Relaxed structures: Fd-3m NdPt2(110) on P63/mcm Hf5Al3N(10-10)

1 cell of NdPt2(110) on 1 of Hf5Al3N(10-10), with [1-10] along [0001]; the film is strained by +3.8% and +2.9% in the plane and −2.6% along its normal. The learned potential PET-MAD placed the film on the substrate, for up to three pairs of terminations. DFT then relaxed up to 6 Å on each side of the interface, with the rest of the substrate held and the rest of the film rigid, and the same atoms of each slab alone.

The interface (12 Al, 20 Hf, 4 N, 10 Nd and 20 Pt atoms), relaxed in r2SCAN+rVV10:
66
Lattice="5.6287 0 0 0 8.0311 0 0 0 40.32" pbc="T T F"
Al 1.414 2.462 7.263
Al 4.224 5.57 7.264
Hf 0.001 0 7.842
Hf 2.816 0 7.842
Hf 4.223 3.095 8.648
Hf 1.41 4.934 8.649
Al 4.221 0.77 10.173
Hf 1.41 2.196 10.156
N 0.001 4.013 10.189
N 2.816 4.015 10.187
Hf 4.225 5.831 10.156
Al 1.408 7.258 10.173
Hf 4.224 3.109 11.761
Hf 1.409 4.923 11.76
Hf 0 0 12.492
Hf 2.814 0 12.492
Al 1.407 2.395 12.981
Al 4.221 5.636 12.981
Al 4.221 1.621 14.321
Al 1.407 6.41 14.321
Hf 0 4.016 14.81
Hf 2.814 4.016 14.81
Hf 1.407 0.905 15.568
Hf 4.222 7.124 15.568
Al 1.406 3.269 17.118
Al 4.221 4.759 17.118
N 0 8.029 17.144
N 2.814 8.03 17.143
Hf 4.221 1.808 17.179
Hf 1.407 6.22 17.178
Hf 1.406 0.944 18.686
Hf 4.222 7.084 18.686
Hf 2.813 4.012 19.495
Hf 5.628 4.014 19.496
Al 4.221 1.436 20.068
Al 1.409 6.589 20.068
Pt 1.405 2.347 21.076
Pt 4.218 5.677 21.075
Pt 2.813 8.029 21.829
Pt 5.627 8.027 21.826
Nd 4.219 2.988 22.559
Nd 1.404 5.036 22.561
Pt 1.405 1.864 23.679
Pt 4.219 6.146 23.681
Nd 4.218 0.87 24.973
Nd 1.404 7.139 24.984
Pt 2.811 4.005 25.056
Pt 5.626 4.005 25.056
Pt 1.404 2 26.334
Pt 4.219 6.01 26.337
Nd 4.223 3.026 27.664
Nd 1.403 4.979 27.667
Pt 0.005 8.015 27.665
Pt 2.811 8.022 27.667
Pt 1.407 2.024 29.045
Pt 4.222 5.985 29.044
Nd 4.228 0.999 30.214
Nd 1.415 7.007 30.212
Pt 0.004 4.013 30.398
Pt 2.821 3.999 30.395
Pt 1.4 2.25 31.975
Pt 4.215 5.762 31.978
Pt 0.011 8.007 32.594
Pt 2.821 8.03 32.595
Nd 4.215 2.824 33.034
Nd 1.406 5.201 33.045

The strained slab of Fd-3m NdPt2(110) alone (10 Nd and 20 Pt atoms), relaxed in r2SCAN+rVV10:
30
Lattice="5.6287 0 0 0 8.0311 0 0 0 25.6" pbc="T T F"
Pt 1.335 2.087 6.99
Pt 4.135 5.398 7.065
Nd 4.151 2.664 7.801
Nd 1.342 4.893 8.082
Pt 2.77 7.927 8.442
Pt 5.601 7.971 8.445
Pt 1.4 2.02 9.55
Pt 4.216 5.924 9.572
Nd 4.2 0.993 10.878
Pt 2.801 3.985 10.885
Pt 5.606 3.972 10.889
Nd 1.386 6.964 10.883
Pt 1.394 1.979 12.189
Pt 4.208 5.99 12.192
Nd 4.213 3.005 13.519
Nd 1.393 4.958 13.522
Pt 2.8 8.002 13.522
Pt 5.623 7.994 13.52
Pt 1.397 2.004 14.9
Pt 4.212 5.964 14.899
Nd 4.218 0.978 16.069
Nd 1.405 6.987 16.067
Pt 2.811 3.978 16.25
Pt 5.623 3.993 16.253
Pt 1.39 2.23 17.83
Pt 4.205 5.741 17.833
Pt 0.001 7.987 18.449
Pt 2.81 8.009 18.45
Nd 4.205 2.804 18.889
Nd 1.396 5.181 18.9

The interface (12 Al, 20 Hf, 4 N, 10 Nd and 20 Pt atoms), relaxed in r2SCAN+rVV10:
66
Lattice="5.6287 0 0 0 8.0311 0 0 0 40.32" pbc="T T F"
Al 1.414 2.462 6.8
Al 4.224 5.57 6.802
Hf 0.001 0 7.38
Hf 2.816 0 7.379
Hf 4.223 3.095 8.185
Hf 1.41 4.934 8.187
Al 4.221 0.77 9.711
Hf 1.41 2.196 9.693
N 0.001 4.013 9.726
N 2.816 4.015 9.724
Hf 4.225 5.831 9.694
Al 1.408 7.258 9.71
Hf 4.224 3.109 11.298
Hf 1.409 4.923 11.297
Hf 0 0 12.029
Hf 2.814 0 12.029
Al 1.407 2.395 12.518
Al 4.221 5.636 12.518
Al 4.221 1.621 13.858
Al 1.407 6.41 13.858
Hf 0 4.016 14.347
Hf 2.814 4.016 14.347
Hf 1.408 0.937 15.041
Hf 4.211 7.087 15.085
N 5.572 0.008 16.608
Hf 4.205 1.804 16.644
Hf 1.386 6.199 16.585
N 2.785 7.991 16.585
Al 1.545 3.321 16.768
Al 4.169 4.717 16.833
Hf 1.336 0.852 18.073
Hf 4.122 7.16 18.234
Hf 0.085 3.59 19.173
Al 1.105 6.394 19.283
Al 3.597 1.709 19.459
Hf 2.907 4.415 19.694
Pt 5.587 0.407 20.326
Pt 1.635 2.534 21.264
Pt 4.477 2.696 21.579
Nd 2.796 7.644 21.599
Nd 5.605 5.571 21.841
Pt 2.86 4.665 22.747
Pt 0.178 0.633 22.977
Nd 3.02 1.625 24.215
Nd 0.2 3.479 24.294
Pt 1.522 6.578 24.289
Pt 4.303 6.613 24.301
Pt 0.146 0.538 25.599
Pt 2.95 4.54 25.551
Pt 1.55 2.557 26.885
Pt 4.356 2.565 26.887
Nd 0.14 5.599 26.885
Nd 2.948 7.553 26.887
Pt 0.138 0.516 28.206
Pt 2.952 4.573 28.298
Nd 2.953 1.535 29.475
Nd 0.137 3.609 29.491
Pt 1.549 6.571 29.618
Pt 4.365 6.569 29.615
Pt 0.143 0.523 30.868
Pt 2.956 4.845 31.216
Pt 1.569 2.601 31.894
Pt 4.346 2.6 31.896
Nd 0.136 5.348 32.455
Nd 2.949 7.834 32.519
Pt 0.138 8.028 33.427

The strained slab of Fd-3m NdPt2(110) alone (10 Nd and 20 Pt atoms), relaxed in r2SCAN+rVV10:
30
Lattice="5.6287 0 0 0 8.0311 0 0 0 26.88" pbc="T T F"
Pt 0.094 7.942 6.963
Nd 2.91 7.703 8.075
Nd 0.095 5.423 8.156
Pt 1.527 2.585 8.513
Pt 4.296 2.582 8.513
Pt 2.913 4.793 9.239
Pt 0.1 0.502 9.496
Pt 1.512 6.57 10.808
Pt 4.317 6.569 10.807
Nd 2.915 1.531 10.88
Nd 0.101 3.531 10.897
Pt 0.098 0.529 12.127
Pt 2.914 4.545 12.1
Pt 1.515 2.535 13.443
Pt 4.321 2.543 13.445
Nd 0.104 5.577 13.443
Nd 2.913 7.531 13.446
Pt 0.103 0.495 14.764
Pt 2.917 4.551 14.857
Nd 2.917 1.513 16.033
Nd 0.101 3.587 16.05
Pt 1.514 6.549 16.177
Pt 4.329 6.547 16.174
Pt 0.108 0.501 17.426
Pt 2.92 4.823 17.775
Pt 1.533 2.579 18.453
Pt 4.311 2.579 18.454
Nd 0.101 5.326 19.013
Nd 2.914 7.812 19.077
Pt 0.102 8.006 19.986

The interface (12 Al, 20 Hf, 4 N, 10 Nd and 20 Pt atoms), relaxed in r2SCAN+rVV10:
66
Lattice="5.6287 0 0 0 8.0311 0 0 0 40.32" pbc="T T F"
Al 1.414 2.462 6.97
Al 4.224 5.57 6.972
Hf 0.001 0 7.55
Hf 2.816 0 7.549
Hf 4.223 3.095 8.356
Hf 1.41 4.934 8.357
Al 4.221 0.77 9.881
Hf 1.41 2.196 9.863
N 0.001 4.013 9.897
N 2.816 4.015 9.894
Hf 4.225 5.831 9.864
Al 1.408 7.258 9.881
Hf 4.224 3.109 11.469
Hf 1.409 4.923 11.468
Hf 0 0 12.199
Hf 2.814 0 12.199
Al 1.407 2.395 12.688
Al 4.221 5.636 12.688
Al 4.221 1.621 14.029
Al 1.407 6.41 14.029
Hf 0 4.016 14.518
Hf 2.814 4.016 14.518
Hf 1.405 0.913 15.249
Hf 4.218 7.154 15.248
N 5.588 0.04 16.849
Al 1.42 3.267 16.805
Al 4.21 4.824 16.793
N 2.773 0.02 16.853
Hf 4.186 1.879 16.866
Hf 1.367 6.212 16.887
Hf 1.336 0.941 18.32
Hf 4.158 7.164 18.315
Hf 5.616 3.949 19.064
Hf 2.8 4.219 19.094
Al 3.939 1.693 19.872
Al 1.091 6.479 19.958
Nd 1.001 1.321 21.544
Pt 2.228 4.231 21.617
Pt 5.04 4.213 21.571
Nd 3.796 7.072 21.569
Pt 3.723 2.056 22.529
Pt 0.886 6.376 22.575
Pt 2.297 0.201 24.079
Pt 5.113 0.233 24.084
Nd 0.801 3.251 24.175
Nd 3.622 5.191 24.199
Pt 3.651 2.254 25.326
Pt 0.839 6.218 25.342
Nd 0.848 1.191 26.7
Pt 2.256 4.234 26.7
Pt 5.078 4.227 26.698
Nd 3.668 7.269 26.698
Pt 3.663 2.227 28.034
Pt 0.849 6.237 28.037
Pt 2.263 0.216 29.379
Pt 5.073 0.218 29.379
Nd 0.846 3.169 29.414
Nd 3.659 5.298 29.416
Pt 3.668 2.185 30.68
Pt 0.851 6.279 30.675
Pt 2.252 4.233 31.894
Pt 5.07 4.238 31.894
Nd 0.838 1.433 32.631
Nd 3.652 7.053 32.626
Pt 3.651 1.965 33.242
Pt 0.84 6.525 33.238

The strained slab of Fd-3m NdPt2(110) alone (10 Nd and 20 Pt atoms), relaxed in r2SCAN+rVV10:
30
Lattice="5.6287 0 0 0 8.0311 0 0 0 25.6" pbc="T T F"
Nd 0.603 1.724 7.05
Nd 3.417 7.404 7.053
Pt 2.01 4.564 7.358
Pt 4.824 4.562 7.358
Pt 3.416 2.353 8.042
Pt 0.602 6.772 8.044
Pt 2.012 0.545 9.57
Pt 4.826 0.55 9.571
Nd 0.604 3.582 9.725
Nd 3.418 5.539 9.726
Pt 3.415 2.538 10.867
Pt 0.602 6.591 10.868
Nd 0.6 1.523 12.22
Pt 2.008 4.566 12.219
Pt 4.83 4.559 12.217
Nd 3.42 7.601 12.217
Pt 3.415 2.559 13.553
Pt 0.601 6.569 13.556
Pt 2.015 0.548 14.898
Pt 4.825 0.55 14.898
Nd 0.598 3.501 14.933
Nd 3.411 5.63 14.936
Pt 3.421 2.517 16.199
Pt 0.603 6.611 16.195
Pt 2.004 4.564 17.414
Pt 4.822 4.57 17.413
Nd 3.404 7.385 18.146
Nd 0.59 1.765 18.151
Pt 3.403 2.297 18.761
Pt 0.592 6.857 18.757
